Relaxed structures from a DFT study of these cases, among others:
- the vacancy left by removing a top Ga atom (originally bonded to 3 F and 2 O) and 3 F on fluorinated β-Ga2O3(010), with 11.6 F per nm²
- gaseous GaFCl2
- the reaction GaCl* + F* + SiCl4(g) → GaCl2* + SiFCl3(g) at a top Ga atom (originally bonded to 3 F and 2 O) on fluorinated β-Ga2O3(010), with 11.6 F per nm²
- the reaction Ga* + 3 F* + 2 SiCl4(g) → Ga vacancy + GaFCl2(g) + 2 SiFCl3(g) at a top Ga atom (originally bonded to 3 F and 2 O) on fluorinated β-Ga2O3(010), with 11.6 F per nm²
- a top Ga atom (originally bonded to 3 F and 2 O) carrying 1 Cl (the surface has 1 F fewer) on fluorinated β-Ga2O3(010), with 11.6 F per nm²
- the reaction Ga* + 3 F* + 2 HCl(g) → Ga vacancy + GaFCl2(g) + 2 HF(g) at a top Ga atom (originally bonded to 3 F and 2 O) on fluorinated β-Ga2O3(010), with 11.6 F per nm²
- a top Ga atom (originally bonded to 3 F and 2 O) carrying 2 Cl (the surface has 2 F fewer) on fluorinated β-Ga2O3(010), with 11.6 F per nm²
- the reaction GaCl* + F* + HCl(g) → GaCl2* + HF(g) at a top Ga atom (originally bonded to 3 F and 2 O) on fluorinated β-Ga2O3(010), with 11.6 F per nm²

They can include metastable forms and reference structures, such as a clean host or a free molecule. Learned potentials proposed many of the starting structures, and made any amorphous part.

A slab (2 Cl, 30 F, 48 Ga and 56 O atoms), relaxed in r2SCAN+rVV10 with the first 48 atoms held:
136
Lattice="11.595 0 0 -2.9132 11.8541 0 0 0 30" pbc="T T F"
F 0.421 1.846 6.002
F 6.207 1.847 6.006
F 2.45 10.017 6.001
F 8.243 10.016 6
F 1.438 5.93 6.186
F 7.235 5.929 6.186
F 4.337 5.929 6.371
F 10.134 5.93 6.371
Ga 0.072 5.023 7.224
Ga 5.868 5.022 7.224
Ga 2.802 6.839 7.224
Ga 8.6 6.838 7.224
F 1.545 0.019 7.572
F 7.342 0.02 7.572
Ga 1.18 1.976 7.566
Ga 6.975 1.976 7.567
O 1.456 3.825 7.609
F 4.438 3.794 7.647
O 7.253 3.825 7.608
F 10.237 3.793 7.646
O 1.418 8.035 7.608
O 7.216 8.034 7.609
F -1.565 8.067 7.646
F 4.232 8.066 7.645
Ga 1.692 9.885 7.566
Ga 7.489 9.884 7.566
F 1.327 11.842 7.574
F 7.126 11.844 7.573
O 0.003 5.939 8.832
O 2.871 5.923 8.832
O 5.801 5.938 8.832
O 8.669 5.922 8.832
O 2.711 2.022 8.922
O 8.508 2.022 8.923
Ga 2.882 4.02 8.894
Ga 8.68 4.019 8.893
Ga -0.009 7.841 8.893
Ga 5.79 7.84 8.894
O 0.161 9.838 8.921
O 5.959 9.839 8.92
Ga 4.268 1.071 9.055
Ga 10.066 1.071 9.054
O 0.104 1.823 9.086
O 5.9 1.823 9.087
O 2.77 10.037 9.085
O 8.567 10.038 9.085
Ga -1.396 10.79 9.053
Ga 4.402 10.79 9.053
Ga 5.762 4.847 10.32
Ga -0.035 4.852 10.324
Ga 2.907 7.011 10.323
Ga 8.708 7.011 10.321
O 4.156 3.969 10.375
O 9.956 3.969 10.373
O -1.283 7.894 10.373
O 4.514 7.89 10.374
O 1.538 3.849 10.47
O 7.334 3.844 10.47
O 1.338 8.018 10.472
O 7.133 8.01 10.467
O 4.264 0.07 10.6
O 10.062 0.055 10.581
Ga 1.345 1.856 10.558
Ga 7.138 1.853 10.562
Ga 1.532 10.011 10.564
Ga 7.33 10 10.558
O -1.393 11.798 10.59
O 4.409 11.796 10.592
Ga 2.981 4.078 11.891
Ga 8.784 4.073 11.89
O 0.065 5.879 11.862
O 5.861 5.865 11.863
O 2.808 5.992 11.867
O 8.61 5.985 11.859
Ga -0.109 7.794 11.89
Ga 5.688 7.778 11.89
O 2.787 2.081 11.988
O 8.588 2.082 11.981
O 0.088 9.785 11.985
O 5.881 9.773 11.984
Ga 10.159 1.079 12.118
O 5.974 1.945 12.087
O 0.168 1.96 12.071
O 2.697 9.925 12.085
O 8.506 9.892 12.074
Ga -1.486 10.78 12.136
Ga 4.312 10.783 12.144
Ga 4.36 1.081 12.156
O 4.22 4.109 13.365
O 10.022 4.116 13.367
Ga 0.055 4.874 13.4
Ga 5.856 4.852 13.394
Ga 2.814 7.005 13.401
Ga 8.621 6.992 13.395
O 4.45 7.745 13.367
O -1.346 7.752 13.366
O 1.611 3.92 13.522
O 7.414 3.908 13.527
O 7.058 7.932 13.513
O 1.263 7.961 13.536
Ga 7.23 9.941 13.543
O 1.442 0.002 13.639
Ga 1.431 1.909 13.552
Ga 7.25 1.902 13.562
Ga 1.436 9.968 13.575
O 7.205 11.846 13.6
O 4.328 0.023 13.681
O 4.36 11.851 13.653
O 2.841 2.118 14.838
F 5.681 2.147 14.791
O 8.662 2.11 14.848
F -0.105 2.156 14.794
F 2.998 9.745 14.781
F 8.77 9.678 14.806
O -0.001 9.777 14.834
Ga 3.129 3.969 14.874
Ga 8.941 3.957 14.883
F 2.786 5.918 14.885
F 5.888 5.929 14.882
F 8.581 5.916 14.879
F 0.092 5.956 14.88
Ga -0.262 7.923 14.88
Ga 5.54 7.877 14.878
O 5.847 9.718 14.851
Ga 10.06 0.926 15.208
Ga -1.451 10.915 15.245
Ga 4.227 0.969 15.282
Ga 4.511 10.918 15.257
F 8.565 11.837 16.052
F 5.91 11.832 16.276
F 3.909 4.052 16.435
F 9.705 4.092 16.444
F -1.022 7.796 16.445
F 4.757 7.771 16.434
Cl 5.919 0.03 16.697
Cl 2.691 0.04 16.893

A slab (2 Cl, 30 F, 48 Ga and 56 O atoms), relaxed in r2SCAN+rVV10 with the first 48 atoms held:
136
Lattice="11.595 0 0 -2.9132 11.8541 0 0 0 30" pbc="T T F"
F 0.421 1.846 6.002
F 6.207 1.847 6.006
F 2.45 10.017 6.001
F 8.243 10.016 6
F 1.438 5.93 6.186
F 7.235 5.929 6.186
F 4.337 5.929 6.371
F 10.134 5.93 6.371
Ga 0.072 5.023 7.224
Ga 5.868 5.022 7.224
Ga 2.802 6.839 7.224
Ga 8.6 6.838 7.224
F 1.545 0.019 7.572
F 7.342 0.02 7.572
Ga 1.18 1.976 7.566
Ga 6.975 1.976 7.567
O 1.456 3.825 7.609
F 4.438 3.794 7.647
O 7.253 3.825 7.608
F 10.237 3.793 7.646
O 1.418 8.035 7.608
O 7.216 8.034 7.609
F -1.565 8.067 7.646
F 4.232 8.066 7.645
Ga 1.692 9.885 7.566
Ga 7.489 9.884 7.566
F 1.327 11.842 7.574
F 7.126 11.844 7.573
O 0.003 5.939 8.832
O 2.871 5.923 8.832
O 5.801 5.938 8.832
O 8.669 5.922 8.832
O 2.711 2.022 8.922
O 8.508 2.022 8.923
Ga 2.882 4.02 8.894
Ga 8.68 4.019 8.893
Ga -0.009 7.841 8.893
Ga 5.79 7.84 8.894
O 0.161 9.838 8.921
O 5.959 9.839 8.92
Ga 4.268 1.071 9.055
Ga 10.066 1.071 9.054
O 0.104 1.823 9.086
O 5.9 1.823 9.087
O 2.77 10.037 9.085
O 8.567 10.038 9.085
Ga -1.396 10.79 9.053
Ga 4.402 10.79 9.053
Ga -0.036 4.846 10.318
Ga 5.762 4.844 10.32
Ga 2.907 7.015 10.319
Ga 8.713 7.017 10.317
O 4.156 3.963 10.381
O 9.954 3.965 10.372
O -1.283 7.907 10.368
O 4.518 7.886 10.374
O 1.539 3.848 10.469
O 7.33 3.832 10.474
O 1.34 8.024 10.465
O 7.131 8.006 10.465
O 4.269 0.082 10.607
O 10.063 0.051 10.579
Ga 7.132 1.848 10.569
Ga 1.352 1.859 10.554
Ga 1.53 10.019 10.558
Ga 7.325 9.996 10.556
O -1.391 11.802 10.583
O 4.406 11.793 10.602
O 0.062 5.89 11.841
O 8.612 5.989 11.849
Ga 2.981 4.084 11.902
Ga 8.783 4.079 11.889
O 5.861 5.843 11.872
O 2.811 5.997 11.859
Ga -0.105 7.802 11.886
Ga 5.697 7.763 11.887
O 2.79 2.084 11.99
O 8.6 2.066 11.976
O 0.088 9.794 11.982
O 5.881 9.772 11.989
Ga 10.17 1.06 12.121
O 5.987 1.934 12.142
O 0.166 1.959 12.064
O 2.691 9.937 12.069
O 8.505 9.881 12.065
Ga -1.493 10.774 12.118
Ga 4.359 1.081 12.173
Ga 4.312 10.78 12.164
O 4.197 4.102 13.407
O 10.036 4.13 13.354
Ga 5.851 4.819 13.402
Ga 0.059 4.904 13.383
Ga 2.816 7.035 13.38
Ga 8.623 6.987 13.389
O 4.47 7.73 13.353
O -1.349 7.754 13.358
Ga 1.414 1.91 13.538
O 1.597 3.934 13.5
O 7.443 3.906 13.504
O 7.06 7.922 13.508
O 1.241 7.956 13.502
Ga 7.229 9.924 13.544
Ga 7.34 1.877 13.552
Ga 1.44 9.963 13.569
O 7.237 11.828 13.608
O -1.453 11.851 13.612
O 4.345 0.031 13.708
O 4.37 11.832 13.696
F 3.026 9.64 14.652
F -0.098 2.146 14.809
O 2.762 2.122 14.844
O 8.752 2.109 14.807
F 8.775 9.677 14.793
Ga 3.047 3.983 14.896
Ga 8.976 3.961 14.878
F 5.898 5.908 14.884
F 8.59 5.914 14.874
F 0.084 5.959 14.883
F 2.773 5.962 14.852
Ga -0.27 7.913 14.876
Ga 5.54 7.859 14.876
O 5.857 9.701 14.868
O 0.012 9.764 14.852
Ga 10.109 0.897 15.22
Ga -1.421 10.909 15.212
Ga 4.071 0.911 15.323
Ga 4.495 10.863 15.304
Cl 5.764 2.411 15.483
F -2.888 11.83 16.072
F 2.754 0.001 16.333
F 5.943 11.843 16.273
F -1.063 7.798 16.426
F 4.755 7.75 16.429
F 9.672 4.101 16.468
F 3.428 4.157 16.583
Cl 2.906 11.405 16.784

A slab (2 Cl, 30 F, 48 Ga and 56 O atoms), relaxed in r2SCAN+rVV10 with the first 48 atoms held:
136
Lattice="11.595 0 0 -2.9132 11.8541 0 0 0 30" pbc="T T F"
F 0.421 1.846 6.002
F 6.207 1.847 6.006
F 2.45 10.017 6.001
F 8.243 10.016 6
F 1.438 5.93 6.186
F 7.235 5.929 6.186
F 4.337 5.929 6.371
F 10.134 5.93 6.371
Ga 0.072 5.023 7.224
Ga 5.868 5.022 7.224
Ga 2.802 6.839 7.224
Ga 8.6 6.838 7.224
F 1.545 0.019 7.572
F 7.342 0.02 7.572
Ga 1.18 1.976 7.566
Ga 6.975 1.976 7.567
O 1.456 3.825 7.609
F 4.438 3.794 7.647
O 7.253 3.825 7.608
F 10.237 3.793 7.646
O 1.418 8.035 7.608
O 7.216 8.034 7.609
F -1.565 8.067 7.646
F 4.232 8.066 7.645
Ga 1.692 9.885 7.566
Ga 7.489 9.884 7.566
F 1.327 11.842 7.574
F 7.126 11.844 7.573
O 0.003 5.939 8.832
O 2.871 5.923 8.832
O 5.801 5.938 8.832
O 8.669 5.922 8.832
O 2.711 2.022 8.922
O 8.508 2.022 8.923
Ga 2.882 4.02 8.894
Ga 8.68 4.019 8.893
Ga -0.009 7.841 8.893
Ga 5.79 7.84 8.894
O 0.161 9.838 8.921
O 5.959 9.839 8.92
Ga 4.268 1.071 9.055
Ga 10.066 1.071 9.054
O 0.104 1.823 9.086
O 5.9 1.823 9.087
O 2.77 10.037 9.085
O 8.567 10.038 9.085
Ga -1.396 10.79 9.053
Ga 4.402 10.79 9.053
Ga -0.036 4.847 10.317
Ga 5.76 4.845 10.321
Ga 2.909 7.013 10.32
Ga 8.714 7.016 10.317
O 4.155 3.962 10.384
O 9.953 3.966 10.371
O -1.284 7.907 10.368
O 4.52 7.885 10.375
Ga 1.352 1.859 10.55
O 1.538 3.85 10.467
O 7.327 3.832 10.475
O 1.343 8.025 10.466
O 7.133 8.004 10.464
O 10.062 0.048 10.576
O 4.269 0.083 10.606
Ga 7.13 1.847 10.57
Ga 1.532 10.019 10.562
Ga 7.329 9.993 10.557
O -1.392 11.802 10.586
O 4.405 11.793 10.601
O 0.061 5.897 11.836
O 8.604 5.983 11.847
Ga 2.978 4.084 11.905
Ga 8.779 4.075 11.887
O 5.849 5.84 11.877
O 2.819 5.997 11.864
Ga -0.104 7.811 11.884
Ga 5.699 7.763 11.89
O 2.784 2.084 11.99
O 8.599 2.068 11.973
O 0.092 9.798 11.977
O 5.887 9.771 11.983
Ga 10.165 1.056 12.117
O 5.987 1.934 12.145
O 0.158 1.962 12.056
O 2.693 9.946 12.079
O 8.511 9.882 12.067
Ga -1.486 10.777 12.128
Ga 4.358 1.085 12.166
Ga 4.319 10.78 12.164
O 4.198 4.072 13.42
O 10.025 4.139 13.354
Ga 5.843 4.813 13.404
Ga 0.046 4.917 13.379
Ga 2.815 7.045 13.379
Ga 8.62 6.982 13.386
O -1.35 7.745 13.356
O 4.463 7.749 13.356
Ga 1.39 1.916 13.527
O 7.425 3.891 13.521
O 1.588 3.95 13.486
O 7.058 7.917 13.499
O 1.242 7.961 13.504
Ga 7.23 9.925 13.539
O 1.459 0 13.63
Ga 7.344 1.861 13.553
Ga 1.457 9.98 13.585
O 7.249 11.831 13.605
O 4.338 0.055 13.715
O 4.395 11.825 13.687
F 2.987 9.683 14.71
O 2.706 2.142 14.848
O 8.75 2.11 14.807
F -0.108 2.167 14.8
F 8.766 9.669 14.803
O -0.006 9.772 14.812
Ga 3.02 4.002 14.892
Ga 8.965 3.961 14.879
F 5.886 5.907 14.88
F 8.579 5.915 14.874
F 0.082 5.961 14.887
F 2.773 5.968 14.852
Ga -0.264 7.917 14.868
Ga 5.542 7.86 14.877
O 5.872 9.696 14.863
Ga 10.114 0.906 15.216
Ga -1.44 10.892 15.225
Ga 4.049 0.986 15.292
Ga 4.537 10.871 15.322
Cl 5.802 2.281 15.587
F -2.886 11.848 16.066
F 6.013 11.836 16.283
F 4.764 7.74 16.431
F -1.038 7.828 16.429
F 9.669 4.108 16.464
F 3.356 11.428 16.496
F 3.458 4.147 16.568
Cl 0.036 11.78 16.909

A molecule (2 Cl, 1 F and 1 Ga atoms), relaxed in r2SCAN+rVV10:
4
pbc="F F F"
Ga 0.009 0.058 -0.005
F 0.275 1.756 -0.159
Cl -1.243 -0.869 -1.401
Cl 0.958 -0.945 1.565

A molecule (4 Cl, 2 F and 2 Ga atoms), relaxed in r2SCAN+rVV10:
8
pbc="F F F"
Ga 0.695 0.181 1.276
F -1.055 -0.161 0.598
Cl 1.466 -1.561 2.141
Cl 0.799 2.138 2.008
Ga -0.696 -0.179 -1.275
F 1.052 0.176 -0.599
Cl -0.786 -2.144 -1.988
Cl -1.474 1.549 -2.161
